Relaxed surfaces of NiMn2TiO6 (R-3)

Miller indices refer to the conventional cell with roughly a = 5.0 Å, c = 27.9 Å. A slab's termination, or an adsorbate's site, needn't be the most stable one. Unless it was free, the lattice is the bulk crystal's, which may come from another functional.

A (01-18) slab with OH added as an adsorbate (HMn12Ni6O37Ti6, net moment 35 μB), relaxed in r2SCAN+U with the first 18 atoms held:
62
Lattice="5.0398 0 0 0 14.8897 0 0 0 22.6537" pbc="T T F"
O 4.016 5.667 6.105
O 4.08 13.027 6.334
O 1.693 4.587 6.743
O 3.062 8.338 6.827
O 3.186 0.785 6.862
O 1.665 12.089 6.972
Mn 2.532 2.714 7.122
Ti 2.659 6.548 7.061
Mn 2.587 13.859 7.08
Ti 0.071 5.043 7.399
Ni 2.528 10.399 7.364
Mn 4.94 8.679 7.552
O 0.851 6.876 7.716
Mn 0.036 12.556 7.727
Ni 4.865 1.144 7.757
O 4.417 3.262 7.849
O 4.394 10.739 7.918
O 0.814 14.308 7.94
O 3.503 5.998 8.6
O 1.522 9.601 8.849
O 1.482 2.085 8.862
O 3.654 13.377 8.853
O 0.776 4.83 9.501
O 4.189 1.17 9.649
O 4.172 8.686 9.594
O 0.764 12.159 9.593
Mn 0.013 10.433 9.734
Ti 0.025 3.117 9.811
Ni 5.024 6.858 9.768
Mn 0.031 14.142 9.883
Mn 2.492 5.407 10.259
Ti 2.493 1.522 10.37
Mn 2.505 9.118 10.416
Ni 2.541 12.695 10.37
O 3.328 3.483 10.464
O 1.758 7.387 10.556
O 3.384 10.866 10.555
O 1.755 14.694 10.644
O 3.914 6.176 11.282
O 0.995 9.95 11.304
O 0.957 2.544 11.384
O 4.053 13.552 11.532
O 3.173 1.409 12.243
O 1.717 5.239 12.21
O 3.165 8.811 12.232
Ni 2.685 3.488 12.386
Mn 2.496 6.994 12.417
O 1.673 12.701 12.472
Mn 2.603 10.879 12.598
Ti 2.473 14.553 12.735
Ni 5.028 9.148 12.787
Mn 5 5.705 13.036
Ti 4.895 12.997 13.072
Mn 0.03 2.046 13.161
O 4.396 3.883 13.169
O 0.866 7.463 13.174
O 0.835 0.181 13.29
O 4.485 11.217 13.309
O 3.505 6.518 13.795
O 3.58 13.916 14.036
O 4.507 1.876 14.863
H 4.55 0.94 15.102

A (01-18) slab with O added as an adsorbate (Mn12Ni6O37Ti6, net moment 36 μB), relaxed in r2SCAN+U with the first 18 atoms held:
61
Lattice="5.0398 0 0 0 14.8897 0 0 0 22.6537" pbc="T T F"
O 4.016 5.667 6.105
O 4.08 13.027 6.334
O 1.693 4.587 6.743
O 3.062 8.338 6.827
O 3.186 0.785 6.862
O 1.665 12.089 6.972
Mn 2.532 2.714 7.122
Ti 2.659 6.548 7.061
Mn 2.587 13.859 7.08
Ti 0.071 5.043 7.399
Ni 2.528 10.399 7.364
Mn 4.94 8.679 7.552
O 0.851 6.876 7.716
Mn 0.036 12.556 7.727
Ni 4.865 1.144 7.757
O 4.417 3.262 7.849
O 4.394 10.739 7.918
O 0.814 14.308 7.94
O 3.505 5.997 8.6
O 1.485 2.083 8.852
O 1.522 9.598 8.853
O 3.651 13.374 8.855
O 0.78 4.832 9.498
O 4.188 1.174 9.649
O 4.171 8.682 9.597
O 0.761 12.157 9.594
Mn 0.012 10.431 9.737
Ti 0.021 3.119 9.794
Ni 5.021 6.853 9.772
Mn 0.025 14.139 9.887
Mn 2.491 5.403 10.265
Ti 2.489 1.517 10.366
Mn 2.505 9.113 10.421
Ni 2.535 12.695 10.377
O 3.335 3.493 10.471
O 1.757 7.375 10.562
O 3.38 10.861 10.559
O 1.746 14.698 10.643
O 3.909 6.163 11.291
O 0.994 9.945 11.309
O 0.969 2.556 11.355
O 4.043 13.557 11.536
O 3.164 1.415 12.247
O 1.709 5.228 12.229
O 3.16 8.801 12.237
Ni 2.674 3.472 12.389
Mn 2.492 6.985 12.426
O 1.656 12.71 12.47
Mn 2.593 10.887 12.602
Ti 2.458 14.559 12.748
Ni 5.02 9.151 12.794
Mn 0.061 2.051 13.117
Mn 4.999 5.699 13.058
Ti 4.878 13.004 13.085
O 4.385 3.838 13.215
O 0.859 7.456 13.18
O 0.813 0.201 13.294
O 4.476 11.216 13.307
O 3.5 6.506 13.806
O 3.551 13.904 14.032
O 4.752 2.008 14.887

A (01-18) slab with O added as an adsorbate (Mn12Ni6O37Ti6, net moment 36 μB), relaxed in r2SCAN+U with the first 18 atoms held:
61
Lattice="5.0398 0 0 0 14.8897 0 0 0 22.6537" pbc="T T F"
O 4.016 5.667 6.105
O 4.08 13.027 6.334
O 1.693 4.587 6.743
O 3.062 8.338 6.827
O 3.186 0.785 6.862
O 1.665 12.089 6.972
Mn 2.532 2.714 7.122
Ti 2.659 6.548 7.061
Mn 2.587 13.859 7.08
Ti 0.071 5.043 7.399
Ni 2.528 10.399 7.364
Mn 4.94 8.679 7.552
O 0.851 6.876 7.716
Mn 0.036 12.556 7.727
Ni 4.865 1.144 7.757
O 4.417 3.262 7.849
O 4.394 10.739 7.918
O 0.814 14.308 7.94
O 3.5 5.986 8.609
O 1.487 2.067 8.846
O 1.529 9.6 8.837
O 3.648 13.38 8.853
O 0.778 4.831 9.51
O 4.188 8.684 9.584
O 0.763 12.163 9.579
O 4.163 1.179 9.67
Mn 0.024 10.434 9.725
Ti 5.005 3.134 9.802
Ni 0 6.854 9.772
Mn 0.023 14.144 9.88
Mn 2.507 5.398 10.294
Ti 2.448 1.556 10.371
Mn 2.522 9.128 10.395
Ni 2.535 12.688 10.364
O 3.403 10.873 10.541
O 3.328 3.467 10.566
O 1.784 7.404 10.551
O 1.722 14.711 10.677
O 0.931 2.53 11.3
O 3.942 6.187 11.31
O 1.018 9.962 11.281
O 4.06 13.561 11.548
O 1.713 5.319 12.213
O 3.211 8.836 12.202
O 3.033 1.399 12.395
Mn 2.544 7.053 12.409
O 1.672 12.619 12.37
Ni 2.255 3.44 12.555
Mn 2.636 10.852 12.593
Ti 2.451 14.437 12.746
Ni 0.022 9.229 12.804
Mn 4.967 1.673 13.037
Mn 0.026 5.875 13.091
Ti 4.915 12.966 13.078
O 0.938 7.581 13.189
O 4.585 4.023 13.341
O 4.517 11.172 13.33
O 0.817 14.764 13.467
O 3.535 6.628 13.822
O 0.737 3.332 13.905
O 3.523 13.804 14.037

A (01-18) slab with O added as an adsorbate (Mn12Ni6O37Ti6, net moment 34 μB), relaxed in r2SCAN+U with the first 18 atoms held:
61
Lattice="5.0398 0 0 0 14.8897 0 0 0 22.6537" pbc="T T F"
O 4.016 5.667 6.105
O 4.08 13.027 6.334
O 1.693 4.587 6.743
O 3.062 8.338 6.827
O 3.186 0.785 6.862
O 1.665 12.089 6.972
Mn 2.532 2.714 7.122
Ti 2.659 6.548 7.061
Mn 2.587 13.859 7.08
Ti 0.071 5.043 7.399
Ni 2.528 10.399 7.364
Mn 4.94 8.679 7.552
O 0.851 6.876 7.716
Mn 0.036 12.556 7.727
Ni 4.865 1.144 7.757
O 4.417 3.262 7.849
O 4.394 10.739 7.918
O 0.814 14.308 7.94
O 3.503 5.998 8.6
O 1.523 9.6 8.849
O 1.483 2.085 8.861
O 3.653 13.376 8.852
O 0.776 4.831 9.501
O 4.172 8.684 9.593
O 0.763 12.158 9.59
O 4.187 1.174 9.65
Mn 0.014 10.432 9.733
Ti 0.022 3.118 9.808
Ni 5.022 6.857 9.769
Mn 0.029 14.141 9.883
Mn 2.49 5.409 10.262
Ti 2.49 1.521 10.37
Mn 2.506 9.118 10.417
Ni 2.539 12.693 10.372
O 3.329 3.489 10.467
O 1.757 7.385 10.558
O 3.385 10.864 10.555
O 1.755 14.698 10.637
O 3.909 6.175 11.284
O 0.996 9.95 11.302
O 0.957 2.545 11.378
O 4.052 13.558 11.532
O 1.71 5.24 12.216
O 3.164 8.81 12.233
O 3.169 1.414 12.255
Ni 2.673 3.485 12.383
Mn 2.491 6.996 12.42
O 1.672 12.697 12.453
Mn 2.609 10.884 12.601
Ti 2.473 14.542 12.733
Ni 5.026 9.163 12.791
Mn 4.993 5.709 13.041
Ti 4.897 13.008 13.077
Mn 0.033 2.027 13.155
O 4.384 3.878 13.183
O 0.859 7.468 13.174
O 0.821 0.157 13.278
O 4.495 11.219 13.306
O 3.499 6.518 13.8
O 3.559 13.896 14.026
O 4.629 1.934 14.827

A (01-18) slab with O2H added as an adsorbate (HMn12Ni6O38Ti6, net moment 35 μB), relaxed in r2SCAN+U with the first 18 atoms held:
63
Lattice="5.0398 0 0 0 14.8897 0 0 0 22.6537" pbc="T T F"
O 4.016 5.667 6.105
O 4.08 13.027 6.334
O 1.693 4.587 6.743
O 3.062 8.338 6.827
O 3.186 0.785 6.862
O 1.665 12.089 6.972
Mn 2.532 2.714 7.122
Ti 2.659 6.548 7.061
Mn 2.587 13.859 7.08
Ti 0.071 5.043 7.399
Ni 2.528 10.399 7.364
Mn 4.94 8.679 7.552
O 0.851 6.876 7.716
Mn 0.036 12.556 7.727
Ni 4.865 1.144 7.757
O 4.417 3.262 7.849
O 4.394 10.739 7.918
O 0.814 14.308 7.94
O 3.502 5.996 8.601
O 1.525 9.599 8.845
O 1.49 2.09 8.874
O 3.656 13.378 8.851
O 0.772 4.83 9.502
O 4.174 8.685 9.591
O 0.767 12.156 9.583
O 4.188 1.181 9.656
Mn 0.018 10.432 9.73
Ti 0.022 3.118 9.812
Ni 5.021 6.861 9.767
Mn 0.036 14.142 9.879
Mn 2.486 5.412 10.261
Ti 2.494 1.53 10.384
Mn 2.508 9.122 10.413
Ni 2.543 12.688 10.367
O 3.334 3.488 10.488
O 1.754 7.392 10.558
O 3.391 10.864 10.551
O 1.76 14.705 10.636
O 3.905 6.185 11.284
O 1.002 9.953 11.294
O 0.955 2.545 11.395
O 4.065 13.557 11.524
O 1.699 5.255 12.212
O 3.166 8.817 12.231
O 3.171 1.41 12.284
Ni 2.668 3.511 12.403
Mn 2.482 7.01 12.417
O 1.687 12.672 12.413
Mn 2.629 10.878 12.602
Ti 2.477 14.51 12.721
Ni 5.034 9.182 12.791
Mn 4.975 5.731 13.022
Mn 0.008 1.989 13.133
Ti 4.916 13.013 13.069
O 4.368 3.92 13.219
O 0.857 7.483 13.174
O 0.824 0.079 13.278
O 4.515 11.21 13.306
O 3.489 6.537 13.803
O 3.555 13.864 14.02
O 4.517 1.813 14.89
H 0.068 3.534 15.281
O 0.505 2.667 15.361

A (01-18) slab with O2H added as an adsorbate (HMn12Ni6O38Ti6, net moment 35 μB), relaxed in r2SCAN+U with the first 18 atoms held:
63
Lattice="5.0398 0 0 0 14.8897 0 0 0 22.6537" pbc="T T F"
O 4.016 5.667 6.105
O 4.08 13.027 6.334
O 1.693 4.587 6.743
O 3.062 8.338 6.827
O 3.186 0.785 6.862
O 1.665 12.089 6.972
Mn 2.532 2.714 7.122
Ti 2.659 6.548 7.061
Mn 2.587 13.859 7.08
Ti 0.071 5.043 7.399
Ni 2.528 10.399 7.364
Mn 4.94 8.679 7.552
O 0.851 6.876 7.716
Mn 0.036 12.556 7.727
Ni 4.865 1.144 7.757
O 4.417 3.262 7.849
O 4.394 10.739 7.918
O 0.814 14.308 7.94
O 3.491 5.986 8.608
O 1.517 9.605 8.847
O 1.512 2.074 8.854
O 3.647 13.384 8.851
O 0.778 4.831 9.487
O 4.164 8.687 9.593
O 0.75 12.167 9.592
O 4.203 1.178 9.661
Mn 0.003 10.436 9.734
Ti 0.029 3.106 9.819
Ni 5.019 6.858 9.76
Mn 0.019 14.152 9.894
Mn 2.484 5.385 10.254
Ti 2.489 1.561 10.378
Mn 2.495 9.124 10.413
Ni 2.523 12.696 10.365
O 3.366 3.472 10.524
O 1.747 7.402 10.549
O 3.375 10.866 10.552
O 1.743 14.727 10.667
O 1.016 2.558 11.337
O 3.899 6.178 11.27
O 0.985 9.952 11.303
O 4.005 13.535 11.536
O 1.681 5.258 12.151
O 3.147 8.806 12.235
O 3.234 1.38 12.332
Mn 2.466 6.997 12.394
O 1.627 12.676 12.433
Ni 2.639 3.505 12.508
Mn 2.586 10.879 12.597
Ti 2.415 14.518 12.741
Ni 5.009 9.163 12.788
Mn 4.962 5.694 12.982
Ti 4.852 12.997 13.07
Mn 4.992 1.937 13.161
O 4.436 3.813 13.249
O 0.833 7.455 13.161
O 0.71 0.053 13.274
O 4.465 11.194 13.316
O 3.465 6.461 13.776
O 3.481 13.865 14.035
O 1.905 3.417 14.433
O 1.226 2.166 14.521
H 1.21 4.056 14.671

A (01-18) slab with OH added as an adsorbate (HMn12Ni6O37Ti6, net moment 35 μB), relaxed in r2SCAN+U with the first 18 atoms held:
62
Lattice="5.0398 0 0 0 14.8897 0 0 0 22.6537" pbc="T T F"
O 4.016 5.667 6.105
O 4.08 13.027 6.334
O 1.693 4.587 6.743
O 3.062 8.338 6.827
O 3.186 0.785 6.862
O 1.665 12.089 6.972
Mn 2.532 2.714 7.122
Ti 2.659 6.548 7.061
Mn 2.587 13.859 7.08
Ti 0.071 5.043 7.399
Ni 2.528 10.399 7.364
Mn 4.94 8.679 7.552
O 0.851 6.876 7.716
Mn 0.036 12.556 7.727
Ni 4.865 1.144 7.757
O 4.417 3.262 7.849
O 4.394 10.739 7.918
O 0.814 14.308 7.94
O 3.51 5.995 8.598
O 1.496 2.068 8.839
O 1.512 9.602 8.857
O 3.646 13.377 8.858
O 0.797 4.835 9.484
O 4.16 8.682 9.595
O 0.754 12.159 9.602
O 4.193 1.179 9.663
Ti 0.039 3.122 9.784
Ni 5.024 6.854 9.771
Mn 0.004 10.425 9.755
Mn 0.018 14.139 9.888
Mn 2.509 5.389 10.254
Ti 2.482 1.533 10.366
Mn 2.49 9.119 10.422
Ni 2.528 12.7 10.381
O 3.361 3.494 10.482
O 1.766 7.359 10.557
O 3.363 10.861 10.563
O 1.725 14.721 10.664
O 1.018 2.598 11.31
O 3.926 6.156 11.283
O 0.963 9.92 11.337
O 4.036 13.581 11.547
O 1.727 5.224 12.223
O 3.129 8.795 12.206
O 3.139 1.421 12.299
Ni 2.705 3.505 12.396
Mn 2.494 6.998 12.38
O 1.647 12.699 12.448
Mn 2.573 10.875 12.59
Ti 2.432 14.526 12.758
Mn 5.026 1.96 13.04
Ni 4.956 9.157 12.966
Mn 5.021 5.693 13.068
Ti 4.876 13.032 13.097
O 0.903 7.406 13.154
O 4.384 3.894 13.293
O 4.433 11.281 13.324
O 0.819 0.11 13.418
O 3.499 6.534 13.823
O 3.529 13.937 14.054
O 4.269 8.561 14.692
H 3.312 8.522 14.814

A (01-18) slab with OH added as an adsorbate (HMn12Ni6O37Ti6, net moment 35 μB), relaxed in r2SCAN+U with the first 18 atoms held:
62
Lattice="5.0398 0 0 0 14.8897 0 0 0 22.6537" pbc="T T F"
O 4.016 5.667 6.105
O 4.08 13.027 6.334
O 1.693 4.587 6.743
O 3.062 8.338 6.827
O 3.186 0.785 6.862
O 1.665 12.089 6.972
Mn 2.532 2.714 7.122
Ti 2.659 6.548 7.061
Mn 2.587 13.859 7.08
Ti 0.071 5.043 7.399
Ni 2.528 10.399 7.364
Mn 4.94 8.679 7.552
O 0.851 6.876 7.716
Mn 0.036 12.556 7.727
Ni 4.865 1.144 7.757
O 4.417 3.262 7.849
O 4.394 10.739 7.918
O 0.814 14.308 7.94
O 3.499 5.997 8.604
O 1.49 2.057 8.841
O 1.52 9.603 8.848
O 3.642 13.377 8.856
O 0.773 4.836 9.486
O 4.17 8.689 9.595
O 0.751 12.17 9.594
O 4.185 1.164 9.667
Mn 0.004 10.442 9.74
Ti 0.025 3.131 9.787
Ni 5.016 6.864 9.785
Mn 0.013 14.14 9.885
Mn 2.489 5.421 10.268
Ti 2.473 1.532 10.365
Mn 2.507 9.125 10.411
Ni 2.529 12.677 10.375
O 3.351 3.471 10.49
O 3.374 10.866 10.536
O 1.748 7.403 10.568
O 1.721 14.691 10.678
O 1.008 2.588 11.311
O 3.903 6.179 11.296
O 1.001 9.972 11.333
O 4.024 13.567 11.544
O 1.699 5.245 12.204
O 3.168 8.862 12.226
O 3.107 1.382 12.314
Ni 2.673 3.518 12.398
Mn 2.451 7.008 12.439
O 1.635 12.557 12.468
Mn 2.435 10.768 12.605
Ti 2.412 14.5 12.731
Mn 4.999 1.938 13.026
Ni 5.034 9.237 12.973
Mn 4.952 5.692 13.062
Ti 4.814 12.983 13.088
O 0.832 7.41 13.192
O 4.151 11.273 13.226
O 4.354 3.866 13.286
O 0.788 0.042 13.37
O 3.461 6.534 13.819
O 3.506 13.904 14.038
O 1.354 10.033 14.136
H 1.785 9.341 14.65

A (01-18) slab with OH added as an adsorbate (HMn12Ni6O37Ti6, net moment 35 μB), relaxed in r2SCAN+U with the first 18 atoms held:
62
Lattice="5.0398 0 0 0 14.8897 0 0 0 22.6537" pbc="T T F"
O 4.016 5.667 6.105
O 4.08 13.027 6.334
O 1.693 4.587 6.743
O 3.062 8.338 6.827
O 3.186 0.785 6.862
O 1.665 12.089 6.972
Mn 2.532 2.714 7.122
Ti 2.659 6.548 7.061
Mn 2.587 13.859 7.08
Ti 0.071 5.043 7.399
Ni 2.528 10.399 7.364
Mn 4.94 8.679 7.552
O 0.851 6.876 7.716
Mn 0.036 12.556 7.727
Ni 4.865 1.144 7.757
O 4.417 3.262 7.849
O 4.394 10.739 7.918
O 0.814 14.308 7.94
O 3.502 5.996 8.604
O 1.493 2.068 8.833
O 1.522 9.6 8.862
O 3.648 13.375 8.858
O 0.785 4.841 9.488
O 4.166 8.683 9.603
O 0.76 12.16 9.596
O 4.192 1.18 9.66
Mn 0.012 10.429 9.748
Ti 0.03 3.123 9.783
Ni 5.019 6.86 9.78
Mn 0.022 14.14 9.882
Mn 2.49 5.402 10.26
Ti 2.478 1.532 10.356
Mn 2.5 9.117 10.436
Ni 2.534 12.694 10.381
O 3.356 3.493 10.478
O 1.761 7.372 10.572
O 3.377 10.861 10.569
O 1.727 14.718 10.657
O 1.014 2.591 11.304
O 3.904 6.161 11.292
O 0.98 9.946 11.325
O 4.046 13.592 11.542
O 1.716 5.213 12.211
O 3.143 8.799 12.25
O 3.135 1.415 12.292
Ni 2.69 3.491 12.388
Mn 2.498 6.983 12.425
O 1.662 12.694 12.439
Mn 2.586 10.874 12.605
Ti 2.443 14.522 12.749
Ni 5.006 9.253 12.918
Mn 5.025 1.933 13.03
Mn 4.989 5.64 13.056
O 0.852 7.388 13.115
Ti 4.891 13.048 13.09
O 4.377 3.854 13.282
O 4.442 11.298 13.305
O 0.825 0.095 13.413
O 3.496 6.486 13.828
O 3.537 13.941 14.048
H 4.222 7.884 14.676
O 4.817 8.674 14.735

A (01-18) slab with OH added as an adsorbate (HMn12Ni6O37Ti6, net moment 37 μB), relaxed in r2SCAN+U with the first 18 atoms held:
62
Lattice="5.0398 0 0 0 14.8897 0 0 0 22.6537" pbc="T T F"
O 4.016 5.667 6.105
O 4.08 13.027 6.334
O 1.693 4.587 6.743
O 3.062 8.338 6.827
O 3.186 0.785 6.862
O 1.665 12.089 6.972
Mn 2.532 2.714 7.122
Ti 2.659 6.548 7.061
Mn 2.587 13.859 7.08
Ti 0.071 5.043 7.399
Ni 2.528 10.399 7.364
Mn 4.94 8.679 7.552
O 0.851 6.876 7.716
Mn 0.036 12.556 7.727
Ni 4.865 1.144 7.757
O 4.417 3.262 7.849
O 4.394 10.739 7.918
O 0.814 14.308 7.94
O 3.507 5.996 8.598
O 1.494 2.071 8.841
O 1.513 9.604 8.857
O 3.653 13.375 8.856
O 0.779 4.839 9.484
O 4.16 8.681 9.583
O 0.76 12.15 9.602
O 4.191 1.191 9.663
Mn 0.004 10.422 9.75
Ti 0.026 3.127 9.786
Ni 5.013 6.858 9.774
Mn 0.035 14.145 9.873
Mn 2.485 5.404 10.255
Ti 2.479 1.541 10.366
Mn 2.503 9.112 10.417
Ni 2.541 12.683 10.382
O 3.352 3.504 10.487
O 1.76 7.371 10.542
O 3.368 10.854 10.559
O 1.741 14.718 10.657
O 1.016 2.603 11.313
O 3.893 6.167 11.29
O 0.965 9.894 11.34
O 4.077 13.595 11.525
O 1.681 5.258 12.227
O 3.182 8.796 12.189
O 3.142 1.414 12.303
Ni 2.682 3.53 12.398
Mn 2.474 7.01 12.395
O 1.71 12.674 12.423
Mn 2.619 10.831 12.649
Ti 2.474 14.51 12.743
Ni 0 9.239 12.94
Mn 5.027 1.95 13.031
Mn 4.954 5.696 13.06
O 0.825 7.497 13.118
Ti 4.934 13.03 13.055
O 4.541 11.242 13.208
O 4.365 3.884 13.288
O 0.845 0.072 13.392
O 3.454 6.518 13.813
O 3.572 13.885 14.03
H 4.088 8.081 14.628
O 4.363 9.021 14.586

A (01-18) slab with O added as an adsorbate (Mn12Ni6O37Ti6, net moment 38 μB), relaxed in r2SCAN+U with the first 18 atoms held:
61
Lattice="5.0398 0 0 0 14.8897 0 0 0 22.6537" pbc="T T F"
O 4.016 5.667 6.105
O 4.08 13.027 6.334
O 1.693 4.587 6.743
O 3.062 8.338 6.827
O 3.186 0.785 6.862
O 1.665 12.089 6.972
Mn 2.532 2.714 7.122
Ti 2.659 6.548 7.061
Mn 2.587 13.859 7.08
Ti 0.071 5.043 7.399
Ni 2.528 10.399 7.364
Mn 4.94 8.679 7.552
O 0.851 6.876 7.716
Mn 0.036 12.556 7.727
Ni 4.865 1.144 7.757
O 4.417 3.262 7.849
O 4.394 10.739 7.918
O 0.814 14.308 7.94
O 3.503 5.994 8.601
O 1.496 2.068 8.844
O 1.514 9.605 8.853
O 3.651 13.378 8.857
O 0.777 4.839 9.485
O 4.16 8.685 9.582
O 0.757 12.156 9.6
O 4.193 1.181 9.667
Mn 0.002 10.425 9.744
Ti 0.028 3.128 9.788
Ni 5.015 6.863 9.776
Mn 0.031 14.143 9.879
Mn 2.484 5.414 10.262
Ti 2.48 1.542 10.37
Mn 2.503 9.113 10.417
Ni 2.537 12.686 10.376
O 3.356 3.492 10.493
O 1.762 7.385 10.537
O 3.37 10.863 10.556
O 1.74 14.713 10.664
O 1.018 2.6 11.317
O 3.897 6.176 11.291
O 0.962 9.902 11.324
O 4.067 13.574 11.541
O 1.685 5.267 12.213
O 3.19 8.81 12.203
O 3.134 1.398 12.315
Ni 2.68 3.54 12.402
Mn 2.485 7.021 12.408
O 1.688 12.665 12.425
Mn 2.603 10.834 12.623
Ti 2.461 14.501 12.744
Ni 0.032 9.255 12.939
Mn 5.019 1.953 13.031
Mn 4.95 5.709 13.065
O 0.826 7.508 13.118
Ti 4.919 13.023 13.07
O 4.364 3.884 13.287
O 4.524 11.205 13.253
O 0.823 0.049 13.39
O 3.451 6.511 13.804
O 3.552 13.864 14.038
O 4.636 9.116 14.636

A (01-18) slab with O added as an adsorbate (Mn12Ni6O37Ti6, net moment 36 μB), relaxed in r2SCAN+U with the first 18 atoms held:
61
Lattice="5.0398 0 0 0 14.8897 0 0 0 22.6537" pbc="T T F"
O 4.016 5.667 6.105
O 4.08 13.027 6.334
O 1.693 4.587 6.743
O 3.062 8.338 6.827
O 3.186 0.785 6.862
O 1.665 12.089 6.972
Mn 2.532 2.714 7.122
Ti 2.659 6.548 7.061
Mn 2.587 13.859 7.08
Ti 0.071 5.043 7.399
Ni 2.528 10.399 7.364
Mn 4.94 8.679 7.552
O 0.851 6.876 7.716
Mn 0.036 12.556 7.727
Ni 4.865 1.144 7.757
O 4.417 3.262 7.849
O 4.394 10.739 7.918
O 0.814 14.308 7.94
O 3.505 5.998 8.602
O 1.523 9.596 8.841
O 1.495 2.066 8.855
O 3.646 13.37 8.859
O 0.775 4.84 9.495
O 4.178 8.681 9.569
O 0.758 12.155 9.591
O 4.187 1.178 9.674
Mn 0.015 10.427 9.743
Ti 0.027 3.129 9.793
Ni 5.02 6.857 9.783
Mn 0.021 14.137 9.883
Mn 2.487 5.418 10.277
Ti 2.476 1.532 10.385
Mn 2.528 9.101 10.389
Ni 2.529 12.671 10.387
O 3.354 3.491 10.505
O 1.77 7.388 10.549
O 3.368 10.855 10.598
O 1.73 14.699 10.672
O 1.015 2.6 11.326
O 3.898 6.177 11.306
O 1.005 9.93 11.27
O 4.055 13.545 11.538
O 1.681 5.284 12.245
O 3.295 8.808 12.198
O 3.117 1.369 12.326
Ni 2.675 3.545 12.414
Mn 2.477 7.039 12.44
O 1.664 12.583 12.415
Mn 2.512 10.704 12.594
Ti 2.436 14.455 12.739
Mn 5.004 1.931 13.025
Ni 0.075 9.336 12.975
Mn 4.945 5.726 13.073
O 0.809 7.54 13.125
Ti 4.882 12.951 13.067
O 4.357 11.155 13.219
O 4.363 3.887 13.291
O 0.805 0.007 13.376
O 3.453 6.538 13.829
O 1.486 10.01 13.87
O 3.536 13.817 14.028

A (01-18) slab with O2H added as an adsorbate (HMn12Ni6O38Ti6, net moment 37 μB), relaxed in r2SCAN+U with the first 18 atoms held:
63
Lattice="5.0398 0 0 0 14.8897 0 0 0 22.6537" pbc="T T F"
O 4.016 5.667 6.105
O 4.08 13.027 6.334
O 1.693 4.587 6.743
O 3.062 8.338 6.827
O 3.186 0.785 6.862
O 1.665 12.089 6.972
Mn 2.532 2.714 7.122
Ti 2.659 6.548 7.061
Mn 2.587 13.859 7.08
Ti 0.071 5.043 7.399
Ni 2.528 10.399 7.364
Mn 4.94 8.679 7.552
O 0.851 6.876 7.716
Mn 0.036 12.556 7.727
Ni 4.865 1.144 7.757
O 4.417 3.262 7.849
O 4.394 10.739 7.918
O 0.814 14.308 7.94
O 3.501 5.995 8.603
O 1.492 2.061 8.83
O 1.519 9.611 8.87
O 3.646 13.377 8.861
O 0.78 4.836 9.477
O 4.162 8.692 9.605
O 0.753 12.17 9.607
O 4.194 1.16 9.662
Ti 0.032 3.13 9.781
Ni 5.023 6.865 9.78
Mn 0.005 10.429 9.755
Mn 0.021 14.143 9.882
Mn 2.495 5.409 10.257
Ti 2.48 1.541 10.35
Mn 2.496 9.115 10.443
Ni 2.528 12.702 10.377
O 3.358 3.468 10.476
O 1.761 7.391 10.557
O 3.379 10.878 10.585
O 1.724 14.715 10.665
O 1.012 2.587 11.302
O 3.92 6.16 11.283
O 0.963 9.925 11.342
O 4.031 13.591 11.567
O 1.715 5.218 12.176
O 3.124 1.408 12.298
O 3.155 8.809 12.258
Ni 2.685 3.507 12.388
Mn 2.489 6.974 12.424
O 1.638 12.702 12.464
Mn 2.581 10.881 12.586
Ti 2.43 14.539 12.743
Ni 5.027 9.11 12.911
Mn 5.012 1.965 13.035
Mn 4.979 5.665 13.056
Ti 4.888 13.135 13.111
O 0.873 7.381 13.174
O 4.363 3.859 13.283
O 0.794 0.093 13.411
O 4.403 11.352 13.46
O 3.482 6.478 13.804
O 3.514 13.985 14.065
H 4.34 10.799 14.739
O 4.718 8.982 14.94
O 4.328 10.088 15.544

A (01-18) slab with O2H added as an adsorbate (HMn12Ni6O38Ti6, net moment 35 μB), relaxed in r2SCAN+U with the first 18 atoms held:
63
Lattice="5.0398 0 0 0 14.8897 0 0 0 22.6537" pbc="T T F"
O 4.016 5.667 6.105
O 4.08 13.027 6.334
O 1.693 4.587 6.743
O 3.062 8.338 6.827
O 3.186 0.785 6.862
O 1.665 12.089 6.972
Mn 2.532 2.714 7.122
Ti 2.659 6.548 7.061
Mn 2.587 13.859 7.08
Ti 0.071 5.043 7.399
Ni 2.528 10.399 7.364
Mn 4.94 8.679 7.552
O 0.851 6.876 7.716
Mn 0.036 12.556 7.727
Ni 4.865 1.144 7.757
O 4.417 3.262 7.849
O 4.394 10.739 7.918
O 0.814 14.308 7.94
O 3.505 5.996 8.6
O 1.494 2.067 8.837
O 1.516 9.604 8.859
O 3.647 13.377 8.858
O 0.786 4.837 9.483
O 4.162 8.683 9.596
O 0.756 12.16 9.601
O 4.191 1.177 9.663
Ti 0.032 3.126 9.783
Ni 5.018 6.857 9.775
Mn 0.007 10.426 9.751
Mn 0.02 14.141 9.884
Mn 2.496 5.4 10.258
Ti 2.479 1.535 10.362
Mn 2.494 9.116 10.425
Ni 2.53 12.696 10.38
O 3.357 3.491 10.483
O 1.755 7.371 10.561
O 3.371 10.862 10.566
O 1.725 14.718 10.666
O 1.015 2.597 11.309
O 3.911 6.159 11.287
O 0.974 9.926 11.332
O 4.041 13.582 11.547
O 1.704 5.228 12.215
O 3.142 8.797 12.216
O 3.133 1.414 12.301
Ni 2.689 3.508 12.394
Mn 2.475 6.991 12.406
O 1.657 12.692 12.447
Mn 2.591 10.869 12.599
Ti 2.439 14.522 12.756
Ni 4.991 9.168 12.915
Mn 5.021 1.955 13.03
Mn 4.982 5.689 13.062
Ti 4.887 13.036 13.089
O 0.867 7.42 13.17
O 4.366 3.88 13.3
O 4.455 11.278 13.325
O 0.822 0.099 13.419
O 3.475 6.516 13.82
O 3.534 13.929 14.056
O 4.043 8.799 14.66
O 4.851 8.653 15.735
H 4.217 8.491 16.454
